Relaxed structures from a DFT study of these cases:
- tetrakis(ethylmethylamido)hafnium adsorbed on amorphous Si2N2O with 1.7 NH2, 3.4 OH and 3.4 NH per nm²
- the reaction O-H* + Hf(NEtMe)4 → O-Hf(NEtMe)3* + HNEtMe (Hf(NEtMe)4 = tetrakis(ethylmethylamido)hafnium) on amorphous Si2N2O with 1.7 NH2, 3.4 OH and 3.4 NH per nm²
- the reaction N-H* + Hf(NEtMe)4 → N-Hf(NEtMe)3* + HNEtMe (Hf(NEtMe)4 = tetrakis(ethylmethylamido)hafnium) on amorphous Si2N2O with 1.7 NH2, 3.4 OH and 3.4 NH per nm²

They can include metastable forms and reference structures, such as a clean host or a free molecule. Learned potentials proposed many of the starting structures, and made any amorphous part.

A slab (C9H47HfN41O18Si35), relaxed in r2SCAN+rVV10 with the first 43 atoms held:
151
Lattice="10.922 0 0 0.0679 10.7905 0 0 0 35" pbc="T T F"
H 0.708 9.594 6
H 10.115 7.177 6.79
N 0.896 10.101 6.853
H 7.608 5.787 6.981
H 4.85 7.588 7.139
H 3.106 3.447 7.18
H 0.412 4.178 7.15
H 6.426 8.573 7.28
H 3.903 5.499 7.486
H 7.761 3.693 7.649
O 9.733 1.228 7.785
H 4.053 0.94 7.923
N 7.094 8.241 7.956
Si 10.594 10.637 7.956
N 2.712 3.195 8.079
Si 4.576 6.609 8.206
Si 7.427 6.565 8.23
Si 10.137 7.73 8.165
N 9.49 9.339 8.226
N 7.232 0.273 8.261
Si 1.631 9.395 8.302
H 3.095 9.39 8.338
N 7.762 3.068 8.436
Si 1.142 3.917 8.402
H 6.286 0.528 8.525
Si 8.35 1.5 8.583
N 0.922 7.84 8.628
Si 3.59 1.934 8.909
Si 7.85 9.495 8.861
N 6.018 6.035 9.082
N 8.939 6.819 9.06
N 0.775 10.541 9.269
N 3.588 7.161 9.469
O 0.424 2.97 9.571
N 1.164 5.246 9.554
Si 1.85 6.815 9.665
O 4.874 2.335 9.835
O 2.588 1.441 10.069
Si 8.107 3.356 10.133
N 8.503 1.684 10.304
N 9.365 4.446 10.44
Si 9.002 6.091 10.548
Si 0.161 4.258 10.594
Si 1.457 0.441 10.608
N 7.65 9.656 10.613
Si 6.162 5.466 10.728
N 6.687 3.829 10.953
Si 3.834 7.176 11.188
Si 7.765 0.535 11.251
Si 5.568 2.566 11.289
O 10.337 6.603 11.293
N 2.103 7.255 11.348
O 2.449 10.036 11.273
N 7.521 6.312 11.384
O 4.795 5.89 11.497
N 0.427 1.041 11.883
N 6.267 1.107 11.961
O 4.389 8.372 12.145
Si 1.803 8.78 12.066
N 0.132 9.105 12.063
O 4.604 3.366 12.303
N 0.411 4.017 12.327
Si 7.956 9.215 12.329
Si 10.421 7.641 12.549
N 8.797 10.731 12.532
Si 10.464 10.611 12.675
Si 0.824 2.413 12.872
Si 7.992 6.422 13.027
N 8.823 7.917 12.973
N 2.45 2.235 13.31
N 6.638 9.342 13.436
Si 5.931 0.189 13.452
Si 3.672 3.382 13.594
Si 10.733 5.073 13.708
N 0.356 6.742 13.706
N 2.306 8.676 13.719
Si 3.983 8.985 13.658
N 4.316 10.692 13.74
N 8.97 5.16 13.754
O 3.158 4.826 14.101
O 10.903 2.139 14.274
N 6.856 6.461 14.279
O 10.731 10.456 14.294
Si 3.246 1.131 14.394
O 6.605 1.044 14.68
Si 6.438 8.105 14.721
Si 1.367 7.676 14.775
N 4.348 2.437 14.888
O 6.708 3.766 14.888
Si 7.691 5.06 14.97
N 4.765 8.226 14.958
Si 0.325 0.858 15.234
N 0.583 4.572 15.162
Si 5.999 2.379 15.382
H 4.24 7.477 15.403
N 2.026 0.661 15.479
H 0.319 3.667 15.52
Si 2.226 5.007 15.461
H 10.775 9.107 15.485
N 2.329 6.674 15.792
O 0.477 8.486 15.893
O 7.313 8.497 16.048
H 2.306 10.771 16.201
H 3.35 3.367 16.364
H 7.787 7.758 16.448
N 8.248 5.27 16.561
O 10.52 0.897 16.653
O 2.81 4.112 16.691
H 9.222 5.511 16.686
H 2.187 6.91 16.768
N 6.277 2.209 17.059
H 7.959 4.599 17.258
H 6.428 1.271 17.402
H 3.107 9.108 17.648
H 5.749 2.752 17.725
H 3.849 0.541 17.853
H 9.899 7.705 17.872
H 9.145 2.838 18.23
H 1.527 8.675 18.28
Hf 0.114 0.553 18.534
H 10.184 4.225 18.543
C 2.439 9.236 18.518
H 7.725 9.94 18.52
H 2.85 1.783 18.613
C 3.168 0.739 18.696
H 8.321 7.699 18.682
N 2.085 10.643 18.659
C 9.399 7.626 18.841
H 8.195 0.767 18.976
C 9.788 3.3 18.986
H 2.105 4.032 19.194
H 9.6 6.636 19.261
N 9.713 10.071 19.279
C 8.325 10.498 19.251
N 10.841 2.388 19.377
H 3.751 0.642 19.621
H 3.3 7.564 19.59
C 3.107 8.628 19.747
H 9.153 3.584 19.841
C 9.899 8.721 19.781
H 0.862 5.006 19.982
H 10.966 8.564 19.975
H 4.063 9.108 19.96
C 1.534 4.156 20.116
H 7.853 10.395 20.24
C 0.76 2.882 20.455
H 2.467 8.737 20.626
H 1.474 2.094 20.724
H 9.398 8.621 20.758
H 2.221 4.408 20.927
H 0.149 3.059 21.355

A slab (C9H47HfN41O18Si35), relaxed in r2SCAN+rVV10 with the first 43 atoms held:
151
Lattice="10.922 0 0 0.0679 10.7905 0 0 0 35" pbc="T T F"
H 0.708 9.594 6
H 10.115 7.177 6.79
N 0.896 10.101 6.853
H 7.608 5.787 6.981
H 4.85 7.588 7.139
H 3.106 3.447 7.18
H 0.412 4.178 7.15
H 6.426 8.573 7.28
H 3.903 5.499 7.486
H 7.761 3.693 7.649
O 9.733 1.228 7.785
H 4.053 0.94 7.923
N 7.094 8.241 7.956
Si 10.594 10.637 7.956
N 2.712 3.195 8.079
Si 4.576 6.609 8.206
Si 7.427 6.565 8.23
Si 10.137 7.73 8.165
N 9.49 9.339 8.226
N 7.232 0.273 8.261
Si 1.631 9.395 8.302
H 3.095 9.39 8.338
N 7.762 3.068 8.436
Si 1.142 3.917 8.402
H 6.286 0.528 8.525
Si 8.35 1.5 8.583
N 0.922 7.84 8.628
Si 3.59 1.934 8.909
Si 7.85 9.495 8.861
N 6.018 6.035 9.082
N 8.939 6.819 9.06
N 0.775 10.541 9.269
N 3.588 7.161 9.469
O 0.424 2.97 9.571
N 1.164 5.246 9.554
Si 1.85 6.815 9.665
O 4.874 2.335 9.835
O 2.588 1.441 10.069
Si 8.107 3.356 10.133
N 8.503 1.684 10.304
N 9.365 4.446 10.44
Si 9.002 6.091 10.548
Si 0.161 4.258 10.594
Si 1.458 0.44 10.609
N 7.652 9.662 10.609
Si 6.165 5.469 10.73
N 6.688 3.831 10.952
Si 3.832 7.171 11.188
Si 7.768 0.54 11.258
Si 5.568 2.571 11.286
O 10.336 6.605 11.293
N 2.102 7.252 11.347
O 2.45 10.033 11.272
N 7.524 6.311 11.396
O 4.797 5.889 11.498
N 0.428 1.039 11.882
N 6.27 1.119 11.974
O 4.387 8.364 12.145
Si 1.805 8.777 12.066
N 0.135 9.103 12.065
O 4.589 3.372 12.281
N 0.41 4.018 12.324
Si 7.96 9.21 12.313
N 8.799 10.726 12.536
Si 10.424 7.639 12.552
Si 10.468 10.608 12.677
Si 0.82 2.415 12.868
Si 8.004 6.417 13.042
N 8.825 7.919 12.974
N 2.445 2.237 13.309
Si 5.913 0.18 13.443
N 6.626 9.338 13.399
Si 3.674 3.377 13.584
Si 10.734 5.071 13.715
N 0.359 6.739 13.708
N 2.308 8.668 13.72
Si 3.982 8.973 13.659
N 4.302 10.681 13.731
N 8.975 5.157 13.767
O 3.182 4.825 14.1
O 10.895 2.136 14.265
N 6.875 6.468 14.31
O 10.735 10.451 14.298
Si 3.24 1.128 14.386
O 6.577 0.973 14.727
Si 6.451 8.117 14.698
O 6.782 3.7 14.802
Si 1.373 7.665 14.777
N 4.368 2.419 14.854
Si 7.681 5.05 14.987
N 4.779 8.22 14.96
N 0.611 4.559 15.147
Si 0.317 0.864 15.236
Si 6.016 2.372 15.357
H 4.262 7.462 15.399
N 2.021 0.669 15.485
H 0.33 3.668 15.524
Si 2.245 5.001 15.455
H 10.799 9.103 15.498
N 2.345 6.668 15.788
O 0.502 8.481 15.901
O 7.402 8.551 15.965
H 7.649 9.482 15.964
H 2.3 10.731 16.158
H 3.387 3.381 16.402
O 10.476 0.916 16.63
N 8.064 5.171 16.628
O 2.823 4.118 16.697
H 2.196 6.9 16.763
N 6.288 2.32 17.043
H 8.611 5.955 16.956
H 8.282 4.324 17.135
H 5.975 1.508 17.554
H 6.095 3.158 17.575
H 2.88 9.744 17.85
H 0.892 3.203 18.064
H 10.074 7.772 18.082
H 10.503 4.376 18.152
H 1.239 9.246 18.23
H 7.638 9.806 18.251
H 8.007 0.716 18.413
H 3.567 1.17 18.525
H 8.363 7.726 18.514
Hf 10.682 0.791 18.604
C 0.152 3.645 18.745
C 2.121 9.75 18.655
C 9.375 7.714 18.921
C 8.099 10.535 18.929
N 1.693 0.328 19
C 2.826 1.158 19.342
N 10.218 2.62 19.321
N 9.466 10.187 19.29
H 9.52 6.759 19.434
H 2.507 2.188 19.51
H 8.529 3.853 19.512
H 0.731 4.197 19.497
H 2.835 7.889 19.504
C 2.657 8.919 19.818
H 7.456 10.628 19.817
C 9.605 8.874 19.891
C 9.12 3.138 20.111
H 3.603 9.317 20.188
H 3.339 0.82 20.251
H 10.612 8.798 20.311
H 8.451 2.306 20.355
H 1.947 8.912 20.647
H 8.909 8.783 20.739
H 10.173 4.699 21.203
C 9.554 3.822 21.403
H 10.13 3.133 22.023
H 8.683 4.156 21.971

A slab (H24N38O18Si35), relaxed in r2SCAN+rVV10 with the first 43 atoms held:
115
Lattice="10.922 0 0 0.0679 10.7905 0 0 0 35" pbc="T T F"
H 0.708 9.594 6
H 10.115 7.177 6.79
N 0.896 10.101 6.853
H 7.608 5.787 6.981
H 4.85 7.588 7.139
H 3.106 3.447 7.18
H 0.412 4.178 7.15
H 6.426 8.573 7.28
H 3.903 5.499 7.486
H 7.761 3.693 7.649
O 9.733 1.228 7.785
H 4.053 0.94 7.923
N 7.094 8.241 7.956
Si 10.594 10.637 7.956
N 2.712 3.195 8.079
Si 4.576 6.609 8.206
Si 7.427 6.565 8.23
Si 10.137 7.73 8.165
N 9.49 9.339 8.226
N 7.232 0.273 8.261
Si 1.631 9.395 8.302
H 3.095 9.39 8.338
N 7.762 3.068 8.436
Si 1.142 3.917 8.402
H 6.286 0.528 8.525
Si 8.35 1.5 8.583
N 0.922 7.84 8.628
Si 3.59 1.934 8.909
Si 7.85 9.495 8.861
N 6.018 6.035 9.082
N 8.939 6.819 9.06
N 0.775 10.541 9.269
N 3.588 7.161 9.469
O 0.424 2.97 9.571
N 1.164 5.246 9.554
Si 1.85 6.815 9.665
O 4.874 2.335 9.835
O 2.588 1.441 10.069
Si 8.107 3.356 10.133
N 8.503 1.684 10.304
N 9.365 4.446 10.44
Si 9.002 6.091 10.548
Si 0.161 4.258 10.594
Si 1.458 0.439 10.61
N 7.65 9.66 10.608
Si 6.164 5.467 10.729
N 6.688 3.83 10.952
Si 3.832 7.169 11.187
Si 7.767 0.539 11.255
Si 5.569 2.57 11.286
O 10.336 6.607 11.293
N 2.101 7.252 11.348
O 2.45 10.032 11.271
N 7.523 6.311 11.392
O 4.797 5.886 11.497
N 0.432 1.037 11.892
N 6.27 1.116 11.971
O 4.392 8.361 12.141
Si 1.808 8.777 12.068
N 0.137 9.106 12.077
O 4.591 3.369 12.283
N 0.411 4.017 12.326
Si 7.958 9.208 12.311
N 8.796 10.726 12.533
Si 10.423 7.64 12.555
Si 10.462 10.609 12.684
Si 0.829 2.418 12.872
Si 8.004 6.416 13.037
N 8.824 7.918 12.971
N 2.451 2.235 13.319
Si 5.919 0.178 13.441
N 6.626 9.335 13.398
Si 3.682 3.375 13.59
Si 10.731 5.075 13.718
N 0.357 6.744 13.713
N 2.315 8.668 13.719
Si 3.99 8.971 13.654
N 4.307 10.679 13.728
N 8.973 5.158 13.764
O 3.185 4.82 14.102
O 10.918 2.133 14.278
N 6.868 6.465 14.296
O 10.701 10.457 14.316
Si 3.252 1.125 14.387
O 6.585 0.971 14.721
Si 6.453 8.111 14.697
O 6.775 3.701 14.785
Si 1.382 7.663 14.78
N 4.375 2.415 14.859
Si 7.67 5.051 14.98
N 4.782 8.224 14.959
N 0.608 4.564 15.147
Si 0.345 0.85 15.223
Si 6.027 2.369 15.358
H 4.263 7.471 15.405
N 2.036 0.624 15.485
H 0.319 3.683 15.54
Si 2.245 4.996 15.458
H 10.773 9.055 15.564
N 2.358 6.663 15.784
O 0.544 8.486 15.922
O 7.415 8.503 15.965
H 2.293 10.577 16.027
H 7.561 9.446 16.091
H 3.393 3.381 16.405
O 10.472 0.919 16.635
N 8.039 5.195 16.62
O 2.804 4.099 16.694
H 2.194 6.894 16.758
H 8.544 6.007 16.942
N 6.321 2.316 17.032
H 8.271 4.366 17.147
H 0.082 1.067 17.419
H 6.162 1.464 17.547
H 6.103 3.123 17.597

A slab (C9H47HfN41O18Si35), relaxed in r2SCAN+rVV10 with the first 43 atoms held:
151
Lattice="10.922 0 0 0.0679 10.7905 0 0 0 35" pbc="T T F"
H 0.708 9.594 6
H 10.115 7.177 6.79
N 0.896 10.101 6.853
H 7.608 5.787 6.981
H 4.85 7.588 7.139
H 3.106 3.447 7.18
H 0.412 4.178 7.15
H 6.426 8.573 7.28
H 3.903 5.499 7.486
H 7.761 3.693 7.649
O 9.733 1.228 7.785
H 4.053 0.94 7.923
N 7.094 8.241 7.956
Si 10.594 10.637 7.956
N 2.712 3.195 8.079
Si 4.576 6.609 8.206
Si 7.427 6.565 8.23
Si 10.137 7.73 8.165
N 9.49 9.339 8.226
N 7.232 0.273 8.261
Si 1.631 9.395 8.302
H 3.095 9.39 8.338
N 7.762 3.068 8.436
Si 1.142 3.917 8.402
H 6.286 0.528 8.525
Si 8.35 1.5 8.583
N 0.922 7.84 8.628
Si 3.59 1.934 8.909
Si 7.85 9.495 8.861
N 6.018 6.035 9.082
N 8.939 6.819 9.06
N 0.775 10.541 9.269
N 3.588 7.161 9.469
O 0.424 2.97 9.571
N 1.164 5.246 9.554
Si 1.85 6.815 9.665
O 4.874 2.335 9.835
O 2.588 1.441 10.069
Si 8.107 3.356 10.133
N 8.503 1.684 10.304
N 9.365 4.446 10.44
Si 9.002 6.091 10.548
Si 0.161 4.258 10.594
Si 1.453 0.447 10.611
N 7.66 9.663 10.611
Si 6.166 5.468 10.73
N 6.687 3.832 10.951
Si 3.839 7.171 11.178
Si 7.774 0.542 11.262
Si 5.561 2.578 11.295
O 10.34 6.615 11.276
N 2.105 7.249 11.342
O 2.45 10.033 11.251
N 7.526 6.31 11.395
O 4.796 5.886 11.496
N 0.442 1.036 11.915
N 6.282 1.127 11.977
Si 1.806 8.779 12.039
O 4.418 8.38 12.096
N 0.138 9.106 12.077
O 4.592 3.382 12.3
N 0.399 4.008 12.333
Si 7.963 9.206 12.313
Si 10.423 7.636 12.544
N 8.804 10.724 12.543
Si 10.471 10.607 12.698
Si 0.829 2.42 12.904
Si 8.01 6.407 13.041
N 8.828 7.913 12.975
N 2.456 2.27 13.328
Si 5.931 0.185 13.442
N 6.628 9.333 13.396
Si 3.688 3.413 13.621
Si 4.009 8.989 13.606
Si 10.741 5.06 13.73
N 0.362 6.728 13.684
N 2.343 8.659 13.671
N 4.316 10.694 13.692
N 8.981 5.157 13.781
O 3.214 4.853 14.171
O 10.916 2.123 14.321
N 6.863 6.454 14.289
O 10.726 10.45 14.332
Si 3.27 1.141 14.365
O 6.59 0.959 14.736
Si 1.465 7.591 14.689
Si 6.433 8.097 14.678
O 6.815 3.683 14.813
N 4.393 2.418 14.858
N 4.767 8.221 14.915
Si 7.674 5.055 14.993
N 0.632 4.57 15.155
Si 0.365 0.849 15.273
N 2.062 0.621 15.444
Si 6.037 2.361 15.375
H 4.218 7.514 15.399
H 0.067 9.237 15.374
Si 2.253 5.07 15.532
H 0.354 3.698 15.574
O 0.614 8.531 15.788
N 2.265 6.717 15.885
O 7.36 8.487 15.972
H 7.514 9.429 16.095
H 2.385 10.687 16.103
H 3.352 3.385 16.438
N 8.017 5.258 16.635
O 10.577 0.847 16.717
O 2.825 4.14 16.744
H 9.581 8.646 16.874
H 8.39 6.142 16.951
N 6.319 2.305 17.051
H 8.347 4.48 17.188
H 4.432 6.522 17.26
H 10.805 0.122 17.354
H 5.332 8.893 17.515
H 3.976 0.069 17.566
H 6.109 1.472 17.578
H 6.148 3.133 17.602
H 10.719 6.066 17.619
Hf 1.647 7.916 17.667
C 9.615 8.904 17.927
N 3.333 8.952 18.135
H 8.95 9.769 18.081
H 2.322 0.056 18.212
H 5.884 6.65 18.243
C 4.828 6.923 18.193
H 0.458 4.606 18.317
C 4.692 8.431 18.28
C 3.377 10.393 18.31
N 10.973 9.183 18.393
H 9.157 8.068 18.483
C 0.215 5.65 18.551
N 1.374 6.416 18.978
H 4.308 6.421 19.01
H 10.333 5.667 19.302
H 5.085 8.767 19.254
H 3.766 10.664 19.303
H 3.19 4.434 19.435
C 10.851 9.356 19.85
H 10.038 10.073 20.046
H 1.68 3.831 20.111
C 2.474 4.567 20.248
C 1.924 5.992 20.249
H 1.378 0.056 20.267
H 10.521 8.404 20.301
H 2.025 9.183 20.42
H 2.719 6.692 20.523
C 1.167 9.84 20.58
H 1.153 6.079 21.033
H 2.964 4.352 21.2
H 0.964 9.869 21.652

A slab (C9H47HfN41O18Si35), relaxed in r2SCAN+rVV10 with the first 43 atoms held:
151
Lattice="10.922 0 0 0.0679 10.7905 0 0 0 35" pbc="T T F"
H 0.708 9.594 6
H 10.115 7.177 6.79
N 0.896 10.101 6.853
H 7.608 5.787 6.981
H 4.85 7.588 7.139
H 3.106 3.447 7.18
H 0.412 4.178 7.15
H 6.426 8.573 7.28
H 3.903 5.499 7.486
H 7.761 3.693 7.649
O 9.733 1.228 7.785
H 4.053 0.94 7.923
N 7.094 8.241 7.956
Si 10.594 10.637 7.956
N 2.712 3.195 8.079
Si 4.576 6.609 8.206
Si 7.427 6.565 8.23
Si 10.137 7.73 8.165
N 9.49 9.339 8.226
N 7.232 0.273 8.261
Si 1.631 9.395 8.302
H 3.095 9.39 8.338
N 7.762 3.068 8.436
Si 1.142 3.917 8.402
H 6.286 0.528 8.525
Si 8.35 1.5 8.583
N 0.922 7.84 8.628
Si 3.59 1.934 8.909
Si 7.85 9.495 8.861
N 6.018 6.035 9.082
N 8.939 6.819 9.06
N 0.775 10.541 9.269
N 3.588 7.161 9.469
O 0.424 2.97 9.571
N 1.164 5.246 9.554
Si 1.85 6.815 9.665
O 4.874 2.335 9.835
O 2.588 1.441 10.069
Si 8.107 3.356 10.133
N 8.503 1.684 10.304
N 9.365 4.446 10.44
Si 9.002 6.091 10.548
Si 0.161 4.258 10.594
Si 1.454 0.448 10.61
N 7.661 9.663 10.611
Si 6.166 5.469 10.731
N 6.687 3.832 10.951
Si 3.839 7.173 11.179
Si 7.775 0.542 11.262
Si 5.561 2.578 11.295
O 10.342 6.615 11.269
N 2.105 7.251 11.342
O 2.452 10.035 11.251
N 7.527 6.309 11.397
O 4.797 5.889 11.498
N 0.444 1.037 11.914
N 6.282 1.126 11.975
Si 1.806 8.781 12.038
O 4.411 8.382 12.101
N 0.137 9.106 12.07
O 4.596 3.381 12.306
N 0.401 4.005 12.333
Si 7.966 9.206 12.312
Si 10.426 7.635 12.536
N 8.806 10.724 12.542
Si 10.474 10.607 12.695
Si 0.834 2.418 12.905
Si 8.013 6.407 13.043
N 8.832 7.912 12.973
N 2.461 2.266 13.332
Si 5.932 0.184 13.44
N 6.631 9.334 13.395
Si 3.69 3.411 13.626
Si 4.003 8.989 13.611
Si 10.744 5.057 13.728
N 0.365 6.722 13.671
N 2.333 8.667 13.676
N 4.318 10.694 13.7
N 8.982 5.155 13.784
O 3.217 4.855 14.172
O 10.93 2.122 14.327
N 6.869 6.458 14.293
O 10.739 10.449 14.325
Si 3.273 1.14 14.375
O 6.594 0.963 14.731
Si 1.448 7.594 14.685
Si 6.436 8.1 14.677
O 6.796 3.693 14.812
N 4.391 2.419 14.867
N 4.767 8.215 14.912
Si 7.673 5.054 14.994
N 0.639 4.578 15.156
Si 0.374 0.843 15.274
Si 6.037 2.361 15.375
H 4.223 7.497 15.382
H 10.932 9.211 15.386
N 2.071 0.623 15.463
Si 2.259 5.086 15.532
H 0.364 3.706 15.58
O 0.55 8.493 15.783
N 2.268 6.736 15.879
O 7.363 8.502 15.969
H 7.519 9.447 16.075
H 2.402 10.713 16.147
H 3.352 3.4 16.44
N 8.017 5.241 16.637
O 10.575 0.831 16.712
O 2.837 4.164 16.747
N 6.328 2.291 17.05
H 8.427 6.105 16.962
H 9.475 8.601 17.057
H 8.302 4.446 17.191
H 10.81 0.085 17.331
H 4.369 6.679 17.329
H 5.228 9.112 17.417
H 6.163 1.434 17.554
H 6.101 3.091 17.621
H 10.738 6.051 17.622
Hf 1.648 7.952 17.65
H 3.795 0.299 17.854
H 5.926 6.909 18.115
C 9.609 8.968 18.072
C 4.861 7.139 18.189
C 4.662 8.643 18.235
N 3.268 9.078 18.166
H 8.973 9.86 18.175
H 0.526 4.615 18.322
N 0.093 9.239 18.347
H 2.122 0.098 18.387
C 3.199 10.493 18.501
C 0.253 5.652 18.553
H 9.202 8.208 18.758
N 1.388 6.457 18.969
H 4.468 6.659 19.087
H 5.096 9.025 19.173
H 10.376 5.646 19.31
H 3.33 4.595 19.425
H 3.518 10.674 19.538
H 0.319 0.904 19.634
C 0.28 9.53 19.774
H 9.623 0.291 19.97
H 1.341 9.415 20.03
H 1.851 3.891 20.069
C 10.683 0.14 20.18
C 2.596 4.672 20.229
C 1.959 6.06 20.24
H 10.665 8.781 20.379
H 2.71 6.806 20.519
H 1.183 6.094 21.022
H 10.839 0.3 21.248
H 3.086 4.473 21.185
